Relaxed structures from a DFT study of randomly placed P atoms on Si sites in MoSi2 (I4/mmm); 12.2 per 100 lattice sites, or 18% of the Si sites

They can include metastable forms, forms that only their symmetry keeps from distorting, and reference structures, such as a clean host or a free molecule. Many lattices were held, and may come from another functional. Learned potentials proposed many of the starting structures, and made any amorphous part.

A periodic cell (63 Mo, 23 P and 103 Si atoms), relaxed in PBEsol with the lattice free:
189
Lattice="-11.1456 4.7795 3.9095 6.3709 9.5543 7.8301 1.5866 7.9614 -11.7394" pbc="T T T"
Mo 1.579 7.958 -11.713
P 1.596 7.975 -9.11
Si 1.578 11.131 -9.127
P -4.782 11.151 -9.101
Mo 0.006 6.391 -7.862
Mo -0.021 9.542 -7.838
Mo -3.177 9.551 -7.848
Mo 3.177 9.556 -7.848
Mo -6.356 12.725 -7.831
Mo -3.182 12.7 -7.833
Mo -0.019 12.716 -7.841
Si -1.598 7.95 -6.487
Si 1.591 7.966 -6.489
Si -7.94 11.147 -6.545
Si -4.787 11.147 -6.486
P -1.591 11.146 -6.548
Si 1.597 11.146 -6.524
Si 1.582 14.313 -6.523
Si 3.177 12.743 -5.258
Si -3.187 6.371 -5.208
Si -0.005 6.369 -5.203
Si -3.199 9.545 -5.25
Si -6.358 9.557 -5.212
Si 0.008 9.551 -5.204
Si 3.181 9.553 -5.206
Si -6.362 12.729 -5.209
Si 0.007 12.747 -5.205
Si -3.198 12.752 -5.2
P -6.351 15.901 -5.174
Si -3.177 15.922 -5.214
Si -0.011 15.908 -5.202
Si 6.366 15.912 -5.204
Mo -1.583 4.749 -3.884
Mo 1.568 4.758 -3.901
Mo -4.769 7.982 -3.906
Mo -1.616 7.975 -3.9
Mo 1.594 7.965 -3.91
Mo -4.762 11.134 -3.898
Mo -1.614 11.127 -3.919
Mo -8.001 11.151 -3.941
Mo 1.61 11.173 -3.898
Mo 4.774 11.179 -3.885
Mo -4.798 14.348 -3.923
Mo -1.592 14.324 -3.916
Mo 1.626 14.334 -3.866
Mo 4.765 14.316 -3.883
Mo 1.607 17.498 -3.916
Mo 4.758 17.493 -3.874
P 0.02 3.159 -2.657
P 3.178 15.929 -2.66
Si -3.203 6.372 -2.62
Si 0.006 6.391 -2.618
Si 3.181 9.542 -2.607
Si -9.558 9.567 -2.584
Si -6.381 9.56 -2.615
P -3.184 9.558 -2.638
Si 0.003 9.562 -2.619
Si -6.37 12.742 -2.614
Si -3.19 12.741 -2.611
Si -0.024 12.722 -2.615
P 3.19 12.713 -2.638
Si -6.376 15.92 -2.576
Si -3.189 15.925 -2.618
Si -0.022 15.939 -2.621
Si 6.362 15.917 -2.622
Si -4.778 4.78 -1.305
P -1.617 4.797 -1.327
Si 1.607 4.785 -1.336
Si -4.793 7.948 -1.289
Si -7.963 7.971 -1.299
Si -1.584 7.959 -1.298
Si 1.592 7.958 -1.33
Si 1.575 11.129 -1.29
Si 4.773 11.113 -1.316
Si -7.958 11.152 -1.295
Si -4.792 11.161 -1.286
Si -1.582 11.163 -1.293
Si -4.777 14.33 -1.296
Si -1.608 14.332 -1.341
Si 4.784 14.34 -1.295
Si -4.775 17.524 -1.34
Si -1.599 17.519 -1.29
Si 1.566 17.527 -1.313
P 4.786 17.542 -1.264
Si -1.61 20.695 -1.296
P 1.544 14.331 -1.25
Mo 3.18 15.923 -0.052
Mo -3.152 3.22 -0.009
Mo -0.01 3.226 -0.004
Mo -6.394 6.346 -0.015
Mo -3.153 6.34 -0.005
Mo 0.002 6.349 0.016
Mo 3.152 6.368 0.031
Mo 0.015 9.537 0.015
Mo -6.371 9.551 -0.001
Mo -3.183 9.552 -0.022
Mo -6.368 12.748 0.004
Mo -3.16 12.758 0.018
Mo 0.003 12.772 0.024
Mo 3.176 12.752 -0.022
Mo 6.366 12.751 -0.026
Mo -3.182 15.93 0.028
Mo 0.004 15.895 0.002
Mo -3.204 19.094 0.04
Mo 0.011 19.124 -0.009
Mo 3.186 9.554 0.053
P 4.774 11.195 1.24
Si -1.59 1.609 1.282
Si -7.981 4.791 1.331
Si -4.782 4.799 1.293
P -1.598 4.782 1.334
P 1.576 4.784 1.277
P 1.562 7.944 1.263
Si -7.953 7.959 1.305
Si -4.776 7.967 1.291
Si -1.614 7.967 1.303
Si -7.956 11.146 1.292
Si -4.778 11.144 1.293
Si -1.616 11.125 1.293
Si 1.581 11.166 1.298
Si -4.787 14.317 1.309
P -1.612 14.351 1.269
Si 1.619 14.352 1.335
Si 4.771 14.354 1.301
P -4.785 17.495 1.26
Si -1.568 17.521 1.301
Si 1.593 17.514 1.293
Si -3.188 3.183 2.568
Si -9.545 6.374 2.627
Si -6.37 6.387 2.614
Si -3.201 6.385 2.624
Si -0.009 6.385 2.637
Si 3.212 6.371 2.624
Si -6.375 9.556 2.617
Si -3.188 9.555 2.614
Si -0.024 9.553 2.572
Si -6.373 12.74 2.619
Si -3.201 12.73 2.623
Si 3.191 12.754 2.61
Si 6.373 12.754 2.57
Si -3.183 15.91 2.627
Si 0.008 15.948 2.624
P -3.162 19.129 2.643
P 3.18 9.559 2.664
P 0.017 12.719 2.655
Mo 1.603 4.761 3.869
Mo -7.986 7.994 3.947
Mo -4.784 7.966 3.914
Mo -1.568 7.981 3.926
Mo 1.604 7.995 3.881
Mo 4.785 8.002 3.896
Mo -1.558 11.149 3.913
Mo 1.582 11.125 3.899
Mo 4.784 11.122 3.876
Mo -4.778 11.154 3.915
Mo -1.574 14.312 3.905
Mo 1.569 14.31 3.908
Mo -1.616 17.533 3.897
Mo -4.787 14.353 3.952
Si -9.556 6.369 5.199
Si -6.353 6.359 5.199
Si -3.183 6.377 5.208
Si 3.187 6.371 5.202
Si -6.35 9.566 5.204
Si -3.192 9.558 5.214
P 0.004 9.552 5.19
Si -6.36 12.709 5.206
Si -3.178 12.716 5.195
Si 3.169 12.716 5.204
Si -3.167 15.948 5.203
Si 0.009 15.941 5.204
Si 3.203 9.555 5.267
Si 0.008 12.737 5.262
Si 1.602 7.943 6.484
Si -4.775 11.139 6.535
Si -1.606 11.147 6.535
Si 4.772 11.137 6.522
Si 1.605 11.162 6.544
P -1.584 14.332 6.536
P -4.756 14.311 6.551
Mo -6.387 9.541 7.81
Mo -3.181 9.558 7.825
Mo -3.187 12.776 7.808
Mo -0.023 12.755 7.838
Mo -3.208 15.914 7.816
Si -1.603 11.136 9.117
Si -4.771 11.152 9.126
Si 1.586 11.16 9.112
Si -4.777 14.328 9.177

A periodic cell (63 Mo, 23 P and 103 Si atoms), relaxed in PBEsol with the lattice free:
189
Lattice="-11.1477 4.7717 3.9154 6.3723 9.5524 7.8258 -1.5882 7.9572 -11.7388" pbc="T T T"
Si -1.589 7.966 -9.121
Si -7.951 11.115 -9.127
Si -4.784 11.129 -9.122
Si -1.587 11.119 -9.121
Mo -6.332 9.52 -7.824
Mo -3.211 9.515 -7.828
Mo 0.033 9.56 -7.826
Mo 0.029 12.705 -7.841
Si -1.592 7.941 -6.536
P -4.778 7.955 -6.491
P -11.144 11.135 -6.491
Si -7.957 11.119 -6.531
Si -4.757 11.13 -6.534
Si -1.605 11.145 -6.544
Si -7.986 14.307 -6.505
Si -1.583 14.294 -6.541
Si -9.534 9.535 -5.251
Si -3.169 6.357 -5.199
Si -0.009 6.372 -5.215
Si -6.381 9.548 -5.213
P 0.004 9.549 -5.19
Si -3.181 9.562 -5.21
Si -9.551 12.728 -5.211
P -6.366 12.724 -5.195
Si -3.172 12.729 -5.221
Si 0.002 12.738 -5.217
P -9.56 15.905 -5.208
P -3.18 15.912 -5.206
P 0.017 15.912 -5.197
Si 3.194 15.912 -5.217
Mo -1.582 4.776 -3.918
Mo -7.969 7.983 -3.899
Mo -4.776 7.967 -3.927
Mo -1.574 7.985 -3.927
Mo -11.125 11.13 -3.921
Mo -7.961 11.146 -3.913
Mo -1.568 11.134 -3.928
Mo 1.589 11.132 -3.921
Mo -4.799 11.165 -3.932
Mo -7.931 14.346 -3.921
Mo -4.791 14.349 -3.907
Mo 1.565 14.344 -3.903
Mo -1.593 14.351 -3.917
Mo -7.936 17.454 -3.923
Mo -4.787 17.459 -3.908
Mo -1.588 17.469 -3.939
Mo 1.582 17.484 -3.896
Si -0.011 3.183 -2.619
Si -6.373 6.379 -2.611
Si -3.172 6.389 -2.622
Si 0.003 6.374 -2.625
Si -6.357 9.549 -2.609
Si -3.179 9.55 -2.619
P -9.555 9.554 -2.643
Si 0 9.551 -2.575
Si -9.536 12.73 -2.616
Si -6.379 12.721 -2.578
Si -3.179 12.716 -2.634
Si 0.002 12.709 -2.626
Si 3.209 12.719 -2.625
Si -9.546 15.919 -2.577
P -6.403 15.911 -2.605
Si -3.172 15.922 -2.591
Si -0.013 15.923 -2.589
Si 3.21 15.906 -2.623
P -4.774 4.782 -1.267
Si -1.581 4.775 -1.342
Si -11.16 7.942 -1.286
Si -7.938 7.947 -1.325
Si -4.776 7.969 -1.296
Si -1.595 7.959 -1.291
Si 1.594 7.963 -1.29
Si -7.945 11.149 -1.282
Si -4.771 11.129 -1.338
Si -1.59 11.142 -1.295
Si 1.596 11.135 -1.289
Si -7.964 14.31 -1.292
P -4.753 14.297 -1.28
P -1.58 14.332 -1.288
P 1.604 14.318 -1.293
Si -7.972 17.525 -1.284
P -4.751 17.522 -1.284
Si -1.586 17.522 -1.304
P 1.6 17.509 -1.335
Mo -6.316 15.911 -0.054
Mo -3.176 3.206 0.002
Mo 0.002 3.195 0.007
Mo -3.187 6.332 0.006
Mo -0.021 6.349 0.014
Mo -9.534 6.375 0.017
Mo -6.362 6.374 0.031
Mo -9.533 9.535 0
Mo -3.203 9.576 0.019
Mo -0.001 9.555 0.012
Mo 3.18 9.554 0.026
Mo -9.572 12.748 -0.013
Mo -6.327 12.737 0.007
Mo -3.193 12.754 -0.006
Mo 0.003 12.777 -0.022
Mo 3.159 12.755 -0.011
Mo -3.199 15.909 -0.025
Mo 0.026 15.918 -0.012
Mo 3.145 15.927 -0.018
Mo -6.327 19.1 -0.008
Mo -3.222 19.107 -0.019
Mo -6.333 22.243 -0.005
Mo -6.363 9.558 0.056
P -8.004 7.961 1.246
Si -1.575 1.585 1.289
Si -7.962 4.763 1.291
Si -4.773 4.759 1.341
P -1.592 4.775 1.271
Si 1.593 4.781 1.289
Si -4.745 7.949 1.29
Si 1.578 7.95 1.295
Si -1.591 7.969 1.302
Si -7.986 11.169 1.298
P -4.749 11.17 1.264
Si -1.576 11.154 1.303
Si 1.577 11.162 1.295
Si -7.956 14.329 1.302
Si -4.772 14.343 1.347
Si -1.586 14.333 1.339
Si 4.766 14.334 1.292
Si -4.777 17.492 1.345
Si -1.595 17.499 1.3
Si 1.592 14.323 1.353
Si -9.573 6.361 2.616
Si -3.181 6.382 2.621
Si 0.019 6.382 2.627
Si 3.18 6.372 2.61
Si -3.158 9.534 2.622
Si -0.004 9.547 2.621
Si -9.578 9.561 2.611
P 3.183 9.553 2.641
Si -3.168 12.745 2.627
Si 0.009 12.736 2.627
Si 3.187 12.747 2.615
Si -6.387 12.761 2.625
Si -6.378 15.917 2.627
Si -3.175 15.922 2.629
Si -0.006 15.909 2.634
Si -6.373 19.092 2.622
P -6.352 6.329 2.652
P -6.368 9.551 2.662
Mo -7.984 4.754 3.9
Mo -4.793 4.783 3.923
Mo -1.597 4.764 3.892
Mo -7.935 7.954 3.89
Mo -4.811 7.951 3.919
Mo -1.593 7.951 3.942
Mo 1.609 7.972 3.928
Mo -7.954 11.116 3.898
Mo -4.796 11.113 3.872
Mo -1.595 11.139 3.915
Mo 1.616 11.127 3.905
Mo 4.765 11.124 3.897
Mo -4.779 14.321 3.923
Mo -1.585 14.328 3.93
Mo 1.601 14.332 3.945
Mo -4.757 17.537 3.931
Si -3.17 6.342 5.198
Si 3.202 6.348 5.2
Si -9.564 6.359 5.212
Si -6.375 9.573 5.241
Si -3.187 9.579 5.2
Si 0.002 9.577 5.195
Si 3.201 9.562 5.249
Si -6.355 12.719 5.201
Si -3.182 12.734 5.211
Si -0.007 12.724 5.205
Si 3.2 12.722 5.201
Si -6.359 15.933 5.205
Si -3.183 15.909 5.216
P -4.77 7.963 6.471
Si -1.597 11.148 6.53
Si 1.599 11.144 6.524
Si 4.786 11.138 6.536
Si -4.773 11.151 6.522
Si -4.768 14.32 6.529
Si -1.595 14.327 6.532
Mo -6.389 12.743 7.815
Mo 0.022 12.758 7.816
Mo -3.187 12.721 7.853
Si -4.805 11.137 9.113
Si -1.566 11.131 9.102
Si 1.583 11.153 9.111
Si -4.793 14.337 9.114
P -3.181 12.737 10.398

A periodic cell (63 Mo, 23 P and 103 Si atoms), relaxed in PBEsol with the lattice free:
189
Lattice="-4.78 -4.7816 11.7439 -9.5537 9.5513 -0.0023 -6.371 -9.5513 -7.8235" pbc="T T T"
Si -7.969 -7.975 -6.531
Si -11.152 -4.762 -6.524
Si -14.329 -1.595 -6.535
Si -9.553 -6.354 -5.2
P -6.373 -6.361 -5.193
Si -12.738 -3.181 -5.21
Si -9.554 -3.186 -5.206
Si -15.917 -0.006 -5.211
Si -12.739 -0.007 -5.21
Mo -11.141 -7.967 -3.909
Mo -7.939 -7.934 -3.919
Mo -11.139 -4.78 -3.906
Mo -7.929 -4.786 -3.921
Mo -4.741 -4.791 -3.932
Mo -14.332 -1.587 -3.915
Mo -11.132 -1.567 -3.899
Mo -7.972 -1.566 -3.9
Mo -14.305 1.646 -3.923
Mo -11.148 1.628 -3.894
P -9.564 -0.032 -2.67
Si -9.545 -9.563 -2.62
Si -12.748 -6.359 -2.622
Si -9.54 -6.358 -2.612
Si -6.374 -6.363 -2.567
Si -15.924 -3.182 -2.616
Si -12.744 -3.182 -2.619
Si -9.554 -3.197 -2.606
Si -6.361 -3.193 -2.615
Si -3.178 -3.179 -2.573
Si -15.922 0 -2.619
Si -12.764 -0.014 -2.615
Si -6.351 -0.009 -2.618
P -12.761 3.206 -2.593
Si -9.564 3.212 -2.586
P -11.147 -7.961 -1.277
Si -7.957 -7.963 -1.29
Si -14.33 -4.774 -1.286
Si -11.144 -4.767 -1.292
Si -7.965 -4.77 -1.284
Si -4.795 -4.756 -1.283
Si -17.517 -1.594 -1.286
Si -14.333 -1.593 -1.291
Si -11.155 -1.612 -1.291
Si -7.945 -1.614 -1.332
Si -4.783 -1.59 -1.332
Si -1.612 -1.6 -1.287
Si -14.353 1.574 -1.295
P -11.151 1.594 -1.258
P -7.927 1.6 -1.283
Si -4.764 1.593 -1.338
Si -11.148 4.796 -1.298
P -7.978 4.76 -1.264
Mo -9.582 -9.539 -0.007
Mo -12.725 -6.393 -0.011
Mo -9.575 -6.383 0.013
Mo -6.365 -6.363 0.015
Mo -15.929 -3.19 0.008
Mo -12.735 -3.183 0.007
Mo -9.531 -3.16 0.042
Mo -3.216 -3.169 0.026
Mo -15.924 -0.003 0.008
Mo -12.719 0.018 -0.014
Mo -9.534 0.013 -0.029
Mo -6.371 0.004 0.012
Mo -3.228 0 0.026
Mo -12.716 3.164 -0.04
Mo -9.54 3.159 -0.024
Mo -6.379 3.163 -0.009
Mo -3.208 3.163 0.017
Mo -9.537 6.349 -0.011
Mo -6.369 -3.135 0.062
Si -11.155 -11.144 1.309
Si -14.33 -7.97 1.299
Si -11.167 -7.978 1.331
Si -7.957 -7.979 1.299
Si -17.52 -4.777 1.306
Si -14.338 -4.783 1.292
Si -11.177 -4.78 1.282
Si -7.954 -4.795 1.284
Si -4.764 -4.795 1.301
Si -17.523 -1.6 1.297
Si -14.335 -1.594 1.303
Si -11.172 -1.578 1.294
P -4.753 -1.575 1.281
Si -1.578 -1.589 1.299
P -7.964 -1.54 1.251
Si -14.331 1.581 1.301
Si -11.147 1.59 1.34
Si -7.969 1.606 1.346
P -4.782 1.603 1.294
Si -11.141 4.774 1.295
Si -7.956 4.777 1.337
Si -12.746 -9.563 2.627
Si -9.555 -9.573 2.619
Si -15.916 -6.361 2.625
Si -12.755 -6.368 2.616
P -9.556 -6.382 2.635
Si -6.357 -6.389 2.618
Si -19.103 -3.172 2.624
Si -15.927 -3.184 2.621
Si -12.754 -3.185 2.617
P -9.585 -3.2 2.632
Si -3.159 -3.199 2.623
Si -15.927 -0.006 2.625
Si -12.744 -0.006 2.626
Si -9.569 0.01 2.567
Si -6.378 0.012 2.632
Si -3.157 0.006 2.639
Si -12.741 3.181 2.575
Si -9.557 3.186 2.626
Si -6.371 3.196 2.627
Si -9.55 6.371 2.617
P -6.366 -3.234 2.661
Mo -11.153 -11.153 3.941
Mo -14.342 -7.965 3.912
Mo -11.13 -7.944 3.909
Mo -7.98 -7.939 3.927
Mo -17.523 -4.785 3.911
Mo -14.326 -4.775 3.914
Mo -11.108 -4.776 3.886
Mo -7.983 -4.77 3.886
Mo -4.779 -4.775 3.934
Mo -17.521 -1.593 3.947
Mo -14.332 -1.591 3.946
Mo -11.114 -1.603 3.912
Mo -7.98 -1.627 3.87
Mo -4.803 -1.616 3.877
Mo -1.595 -1.593 3.913
Mo -7.979 1.562 3.93
Mo -11.165 4.754 3.929
Mo -7.964 4.775 3.916
Mo -14.309 1.613 3.962
Mo -11.145 1.581 3.968
P -12.714 3.199 5.148
Si -12.761 -9.546 5.207
Si -9.575 -9.541 5.196
Si -15.934 -6.381 5.209
Si -12.745 -6.376 5.206
Si -9.573 -6.36 5.247
Si -6.398 -6.356 5.204
Si -19.118 -3.222 5.2
Si -15.929 -3.214 5.205
Si -12.723 -3.203 5.207
Si -6.39 -3.169 5.242
Si -3.173 -3.161 5.211
Si -15.925 0.003 5.189
Si -12.736 -0.032 5.218
P -9.532 -0.033 5.17
Si -6.368 -0.023 5.205
Si -9.529 3.205 5.218
Si -9.555 -3.201 5.253
Si -11.159 -7.959 6.529
P -7.97 -7.956 6.534
Si -14.342 -4.782 6.492
Si -11.158 -4.782 6.537
Si -7.969 -4.777 6.528
P -4.794 -4.765 6.509
P -17.512 -1.608 6.485
P -14.326 -1.604 6.539
Si -11.163 -1.618 6.529
Si -7.953 -1.601 6.535
Si -4.776 -1.598 6.52
P -14.357 1.56 6.532
P -11.152 1.59 6.521
Si -7.954 1.598 6.528
Si -11.132 4.792 6.53
Mo -9.529 -6.398 7.816
Mo -6.354 -6.393 7.811
Mo -9.562 -3.187 7.83
Mo -6.344 -3.231 7.826
Mo -3.221 -3.232 7.829
Mo -15.924 -0.017 7.814
Mo -12.758 0.011 7.825
Mo -9.599 0.022 7.797
Mo -6.365 0.002 7.809
Mo -9.599 3.145 7.822
Mo -12.76 3.152 7.791
Mo -12.788 -3.172 7.854
Si -7.963 -4.787 9.136
Si -11.132 -1.593 9.119
Si -7.963 -1.592 9.119
P -11.137 1.608 9.143
P -4.78 -4.789 9.161
Si -14.351 1.59 9.168
Si -9.54 -0.023 10.44
Si -12.743 3.186 10.438
Si -6.386 -3.174 10.452
Mo -4.792 -4.782 11.719
Mo -11.165 1.558 11.703
